Relaxed structures from a DFT study of CH2C adsorbed on Si-terminated hexagonal MoSi2(10-11)

They can include metastable forms and reference structures, such as a clean host or a free molecule. Learned potentials proposed many of the starting structures, and made any amorphous part.

A slab (C2H2Mo18Si42), relaxed in rev-vdW-DF2 with the first 27 atoms held:
64
Lattice="10.3614 0 0 -1.1248 10.3002 0 0 0 22.5" pbc="T T F"
Si 4.466 0.665 6
Si 9.451 2.389 6.018
Si 7.545 4.098 6
Si 2.169 5.822 6.018
Si 0.262 7.532 6
Si 5.248 9.255 6.018
Si 1.502 1.751 6.596
Si 4.58 5.184 6.596
Si 7.659 8.617 6.596
Si 7.383 1.099 7.139
Mo 5.476 2.832 7.148
Si 0.1 4.532 7.139
Mo 8.555 6.265 7.148
Si 3.179 7.965 7.139
Mo 1.273 9.699 7.148
Mo 9.818 0.487 7.717
Mo 2.536 3.92 7.717
Mo 5.614 7.354 7.717
Si 3.408 1.566 8.296
Mo 8.417 3.292 8.287
Si 6.487 4.999 8.296
Mo 1.134 6.726 8.287
Si -0.796 8.433 8.296
Mo 4.213 10.159 8.287
Si 0.491 2.657 8.839
Si 3.57 6.09 8.839
Si 6.649 9.524 8.839
Si 1.379 0.375 9.353
Si 6.361 2.106 9.424
Si 4.465 3.808 9.378
Si 9.446 5.526 9.427
Si 7.55 7.238 9.366
Si 2.154 8.968 9.427
Si 8.773 1.492 10.083
Si 1.498 4.902 10.091
Si 4.566 8.343 10.057
Mo 2.352 2.54 10.504
Mo 5.416 5.994 10.488
Mo 8.504 9.425 10.48
Si 4.271 0.809 10.572
Si 7.364 4.279 10.586
Si 0.067 7.693 10.568
Mo 6.72 0.207 11.161
Mo 9.799 3.642 11.202
Mo 2.497 7.071 11.173
Mo 5.269 3.056 11.604
Mo 8.329 6.492 11.608
Mo 1.01 9.87 11.608
Si 0.307 1.289 11.816
Si 6.435 8.139 11.849
Si 3.374 4.713 11.864
Si 7.663 2.424 12.224
Si 0.4 5.882 12.231
Si 3.483 9.304 12.319
Si 8.78 0.051 12.821
Si 6.294 5.175 12.831
Si 9.258 8.568 12.797
Si 1.544 3.392 12.859
Si 4.553 6.893 12.861
Si 3.426 1.867 12.951
C 3.403 0.009 13.402
C 1.208 9.689 14.078
H 1.305 8.649 14.408
H 0.494 10.294 14.644

A slab (C2H2Mo18Si42), relaxed in rev-vdW-DF2 with the first 27 atoms held:
64
Lattice="10.3614 0 0 -1.1248 10.3002 0 0 0 22.5" pbc="T T F"
Si 4.466 0.665 6
Si 9.451 2.389 6.018
Si 7.545 4.098 6
Si 2.169 5.822 6.018
Si 0.262 7.532 6
Si 5.248 9.255 6.018
Si 1.502 1.751 6.596
Si 4.58 5.184 6.596
Si 7.659 8.617 6.596
Si 7.383 1.099 7.139
Mo 5.476 2.832 7.148
Si 0.1 4.532 7.139
Mo 8.555 6.265 7.148
Si 3.179 7.965 7.139
Mo 1.273 9.699 7.148
Mo 9.818 0.487 7.717
Mo 2.536 3.92 7.717
Mo 5.614 7.354 7.717
Si 3.408 1.566 8.296
Mo 8.417 3.292 8.287
Si 6.487 4.999 8.296
Mo 1.134 6.726 8.287
Si -0.796 8.433 8.296
Mo 4.213 10.159 8.287
Si 0.491 2.657 8.839
Si 3.57 6.09 8.839
Si 6.649 9.524 8.839
Si 1.388 0.371 9.386
Si 6.359 2.144 9.422
Si 4.458 3.802 9.389
Si 9.444 5.507 9.422
Si 7.573 7.217 9.355
Si 2.151 8.977 9.425
Si 4.526 8.316 10.006
Si 8.747 1.474 10.077
Si 1.49 4.901 10.068
Mo 2.359 2.546 10.474
Mo 5.425 5.997 10.481
Si 0.103 7.684 10.528
Si 4.267 0.827 10.608
Si 7.365 4.259 10.619
Mo 8.458 9.416 10.598
Mo 6.672 0.17 11.022
Mo 9.8 3.601 11.179
Mo 2.536 7.028 11.197
Mo 5.274 3.079 11.64
Mo 8.367 6.457 11.623
Si 6.46 8.085 11.62
Mo 1.091 9.916 11.639
Si 0.329 1.241 11.828
Si 3.364 4.673 11.81
Si 0.417 5.794 12.222
Si 7.652 2.352 12.286
Si 3.498 9.213 12.252
Si -0.685 8.4 12.748
Si 3.247 1.761 12.841
Si 1.454 3.381 12.838
Si 6.309 5.239 12.838
Si 8.524 0.173 12.87
Si 4.52 6.902 12.858
C 5.296 8.925 12.952
C 6.164 9.495 14.058
H 6.62 8.736 14.711
H 5.656 10.255 14.675

A slab (C2H2Mo18Si42), relaxed in rev-vdW-DF2 with the first 27 atoms held:
64
Lattice="10.3614 0 0 -1.1248 10.3002 0 0 0 22.5" pbc="T T F"
Si 4.466 0.665 6
Si 9.451 2.389 6.018
Si 7.545 4.098 6
Si 2.169 5.822 6.018
Si 0.262 7.532 6
Si 5.248 9.255 6.018
Si 1.502 1.751 6.596
Si 4.58 5.184 6.596
Si 7.659 8.617 6.596
Si 7.383 1.099 7.139
Mo 5.476 2.832 7.148
Si 0.1 4.532 7.139
Mo 8.555 6.265 7.148
Si 3.179 7.965 7.139
Mo 1.273 9.699 7.148
Mo 9.818 0.487 7.717
Mo 2.536 3.92 7.717
Mo 5.614 7.354 7.717
Si 3.408 1.566 8.296
Mo 8.417 3.292 8.287
Si 6.487 4.999 8.296
Mo 1.134 6.726 8.287
Si -0.796 8.433 8.296
Mo 4.213 10.159 8.287
Si 0.491 2.657 8.839
Si 3.57 6.09 8.839
Si 6.649 9.524 8.839
Si 1.392 0.373 9.373
Si 6.364 2.102 9.438
Si 4.467 3.808 9.372
Si 9.439 5.535 9.424
Si 7.546 7.237 9.37
Si 2.163 8.972 9.418
Si 8.763 1.481 10.069
Si 1.48 4.911 10.079
Si 4.563 8.342 10.08
Mo 2.367 2.559 10.495
Mo 5.416 5.983 10.477
Mo 8.499 9.428 10.483
Si 4.269 0.837 10.599
Si 7.345 4.268 10.599
Si 0.06 7.692 10.576
Mo 6.71 0.168 11.155
Mo 9.78 3.624 11.155
Mo 2.49 7.066 11.176
Mo 8.335 6.489 11.61
Mo 1.041 9.9 11.607
Mo 5.272 3.075 11.68
Si 3.375 4.732 11.826
Si 6.482 8.145 11.831
Si 0.267 1.267 11.853
Si 7.687 2.385 12.231
Si 0.365 5.849 12.242
Si 3.458 9.258 12.225
Si 1.402 3.489 12.821
Si 6.317 5.217 12.841
Si 4.548 6.885 12.824
Si 9.366 8.597 12.828
Si 8.747 0.019 12.851
Si 2.862 1.605 12.915
C 4.517 2.224 13.54
C 4.979 2.076 14.792
H 5.995 2.383 15.069
H 4.378 1.65 15.604

A slab (C2H2Mo18Si42), relaxed in rev-vdW-DF2 with the first 27 atoms held:
64
Lattice="10.3614 0 0 -1.1248 10.3002 0 0 0 22.5" pbc="T T F"
Si 4.466 0.665 6
Si 9.451 2.389 6.018
Si 7.545 4.098 6
Si 2.169 5.822 6.018
Si 0.262 7.532 6
Si 5.248 9.255 6.018
Si 1.502 1.751 6.596
Si 4.58 5.184 6.596
Si 7.659 8.617 6.596
Si 7.383 1.099 7.139
Mo 5.476 2.832 7.148
Si 0.1 4.532 7.139
Mo 8.555 6.265 7.148
Si 3.179 7.965 7.139
Mo 1.273 9.699 7.148
Mo 9.818 0.487 7.717
Mo 2.536 3.92 7.717
Mo 5.614 7.354 7.717
Si 3.408 1.566 8.296
Mo 8.417 3.292 8.287
Si 6.487 4.999 8.296
Mo 1.134 6.726 8.287
Si -0.796 8.433 8.296
Mo 4.213 10.159 8.287
Si 0.491 2.657 8.839
Si 3.57 6.09 8.839
Si 6.649 9.524 8.839
Si 1.393 0.372 9.367
Si 6.37 2.101 9.428
Si 4.447 3.807 9.353
Si 9.442 5.541 9.42
Si 7.545 7.239 9.373
Si 2.164 8.966 9.426
Si 8.786 1.467 10.051
Si 1.49 4.917 10.075
Si 4.572 8.338 10.088
Mo 2.348 2.558 10.479
Mo 5.43 5.964 10.516
Mo 8.5 9.42 10.478
Si 4.277 0.841 10.573
Si 7.362 4.256 10.61
Si 0.08 7.708 10.579
Mo 6.71 0.203 11.187
Mo 9.795 3.642 11.154
Mo 2.509 7.076 11.187
Mo 5.224 3.026 11.644
Mo 8.353 6.495 11.602
Mo 1.051 9.926 11.606
Si 3.356 4.71 11.823
Si 6.469 8.157 11.843
Si 0.286 1.276 11.864
Si 0.382 5.841 12.217
Si 3.462 9.331 12.239
Si 7.707 2.365 12.322
Si 3.167 1.715 12.833
Si 1.483 3.453 12.824
Si 4.549 6.909 12.82
Si 9.413 8.585 12.817
Si 7.681 10.276 12.849
Si 6.41 5.432 12.928
C 6.239 3.581 13.357
C 7.181 2.933 14.21
H 6.921 1.938 14.601
H 7.867 3.506 14.846

A slab (C2H2Mo18Si42), relaxed in rev-vdW-DF2 with the first 27 atoms held:
64
Lattice="10.3614 0 0 -1.1248 10.3002 0 0 0 22.5" pbc="T T F"
Si 4.466 0.665 6
Si 9.451 2.389 6.018
Si 7.545 4.098 6
Si 2.169 5.822 6.018
Si 0.262 7.532 6
Si 5.248 9.255 6.018
Si 1.502 1.751 6.596
Si 4.58 5.184 6.596
Si 7.659 8.617 6.596
Si 7.383 1.099 7.139
Mo 5.476 2.832 7.148
Si 0.1 4.532 7.139
Mo 8.555 6.265 7.148
Si 3.179 7.965 7.139
Mo 1.273 9.699 7.148
Mo 9.818 0.487 7.717
Mo 2.536 3.92 7.717
Mo 5.614 7.354 7.717
Si 3.408 1.566 8.296
Mo 8.417 3.292 8.287
Si 6.487 4.999 8.296
Mo 1.134 6.726 8.287
Si -0.796 8.433 8.296
Mo 4.213 10.159 8.287
Si 0.491 2.657 8.839
Si 3.57 6.09 8.839
Si 6.649 9.524 8.839
Si 1.387 0.369 9.38
Si 6.363 2.114 9.424
Si 4.466 3.808 9.374
Si 9.437 5.531 9.428
Si 7.548 7.242 9.376
Si 2.162 8.974 9.428
Si 8.758 1.485 10.073
Si 1.486 4.91 10.087
Si 4.564 8.343 10.079
Mo 2.341 2.556 10.477
Mo 5.418 5.99 10.476
Si 0.078 7.697 10.548
Mo 8.498 9.419 10.522
Si 4.269 0.842 10.583
Si 7.355 4.272 10.595
Mo 6.674 0.207 11.154
Mo 9.79 3.621 11.202
Mo 2.507 7.05 11.167
Mo 5.264 3.057 11.61
Mo 8.344 6.478 11.613
Mo 1.056 9.91 11.622
Si 0.314 1.269 11.808
Si 3.399 4.709 11.835
Si 6.455 8.131 11.825
Si 0.373 5.881 12.236
Si 3.459 9.277 12.229
Si 7.648 2.402 12.265
Si 8.669 0.116 12.761
Si 3.247 1.732 12.821
Si 1.488 3.435 12.82
Si 6.299 5.176 12.825
Si 4.576 6.888 12.828
Si -0.865 8.536 12.842
C 8.351 9.403 14.106
C 8.199 9.294 15.431
H 8.82 8.62 16.03
H 7.444 9.867 15.978

A slab (C2H2Mo18Si42), relaxed in rev-vdW-DF2 with the first 27 atoms held:
64
Lattice="10.3614 0 0 -1.1248 10.3002 0 0 0 22.5" pbc="T T F"
Si 4.466 0.665 6
Si 9.451 2.389 6.018
Si 7.545 4.098 6
Si 2.169 5.822 6.018
Si 0.262 7.532 6
Si 5.248 9.255 6.018
Si 1.502 1.751 6.596
Si 4.58 5.184 6.596
Si 7.659 8.617 6.596
Si 7.383 1.099 7.139
Mo 5.476 2.832 7.148
Si 0.1 4.532 7.139
Mo 8.555 6.265 7.148
Si 3.179 7.965 7.139
Mo 1.273 9.699 7.148
Mo 9.818 0.487 7.717
Mo 2.536 3.92 7.717
Mo 5.614 7.354 7.717
Si 3.408 1.566 8.296
Mo 8.417 3.292 8.287
Si 6.487 4.999 8.296
Mo 1.134 6.726 8.287
Si -0.796 8.433 8.296
Mo 4.213 10.159 8.287
Si 0.491 2.657 8.839
Si 3.57 6.09 8.839
Si 6.649 9.524 8.839
Si 1.386 0.374 9.39
Si 6.351 2.098 9.416
Si 4.474 3.804 9.368
Si 9.439 5.535 9.428
Si 7.55 7.229 9.353
Si 2.138 9.003 9.412
Si 8.744 1.473 10.053
Si 1.461 4.906 10.117
Si 4.546 8.347 10.071
Mo 2.353 2.562 10.486
Mo 5.374 5.989 10.545
Mo 8.518 9.409 10.471
Si 4.288 0.812 10.597
Si 7.364 4.259 10.56
Si 0.078 7.654 10.657
Mo 2.514 7.064 11.033
Mo 6.715 0.168 11.156
Mo 9.791 3.598 11.205
Mo 5.285 3.029 11.609
Mo 8.314 6.482 11.599
Mo 1.074 9.923 11.635
Si 6.511 8.156 11.727
Si 0.198 1.151 11.777
Si 3.388 4.621 11.819
Si 7.684 2.377 12.229
Si 3.497 9.202 12.273
Si 0.244 5.767 12.372
Si 3.336 1.723 12.826
Si 6.409 5.104 12.771
Si 9.334 8.584 12.847
Si 1.305 3.02 12.855
Si 4.321 6.948 12.937
Si 7.562 10.232 12.869
C 2.751 5.926 12.997
C 1.494 6.032 13.815
H 1.361 7.049 14.222
H 1.395 5.299 14.636
